Relaxed structures: I-4 ZnIn2Se4(100) on P4/nmm CaHI(001)

1 cell of ZnIn2Se4(100) on 4 of CaHI(001), with [010] along [110]; the film is strained by −0.5% and −1.7% in the plane and +1.5% along its normal. The learned potential PET-MAD placed the film on the substrate, for up to three pairs of terminations. DFT then relaxed up to 6 Å on each side of the interface, with the rest of the substrate held and the rest of the film rigid, and the same atoms of each slab alone.

The strained slab of I-4 ZnIn2Se4(100) alone (16 In, 32 Se and 8 Zn atoms), relaxed in r2SCAN+rVV10:
56
Lattice="4.0116 4.0116 0 -8.0232 8.0232 0 0 0 38.4" pbc="T T F"
Se -1.909 7.886 7.341
Se -6.215 8.095 7.384
In -4.08 8.112 8.676
Zn -7.463 7.982 9.327
In -0.553 8.133 9.401
Se 0.04 2.125 10.314
Se -0.028 5.825 10.428
Se -3.779 9.984 10.569
Se -4.027 6.229 10.662
In -1.952 2.014 11.974
Zn -1.967 6.005 11.964
In -5.954 10.038 11.959
Se -1.957 8.139 13.217
Se -6.071 7.835 13.343
Se -1.764 4.116 13.482
Se 1.926 4.01 13.606
In -3.965 4.017 14.853
Zn -7.992 8.032 14.854
In -3.97 8.03 14.864
Se 0.043 2.116 16.112
Se -0.049 5.839 16.238
Se -3.77 10.133 16.377
Se -4.091 6.016 16.5
Zn -1.975 6.026 17.749
In -5.97 10.034 17.748
In -1.964 2.013 17.758
Se -1.963 8.134 19.006
Se -6.066 7.844 19.132
Se -1.764 4.116 19.271
Se 1.926 4.01 19.395
In -3.965 4.017 20.642
Zn -7.992 8.032 20.643
In -3.97 8.03 20.653
Se 0.043 2.116 21.9
Se -0.049 5.839 22.027
Se -3.77 10.133 22.165
Se -4.091 6.016 22.289
In -1.964 2.013 23.547
Zn -1.975 6.026 23.537
In -5.97 10.034 23.536
Se -1.963 8.134 24.795
Se -6.066 7.844 24.921
Se -1.764 4.116 25.059
Se 1.926 4.01 25.183
In -3.974 3.995 26.433
Zn -7.969 8.035 26.427
In -3.971 8.016 26.433
Se -0.162 2.071 27.735
Se 0.067 5.842 27.839
Se -3.761 10.112 27.969
Se -4.099 6.02 28.083
In 1.958 2.598 28.994
Zn -1.945 5.516 29.081
In -2.052 2.118 29.701
Se -2.019 4.247 31.011
Se 2.173 3.957 31.056
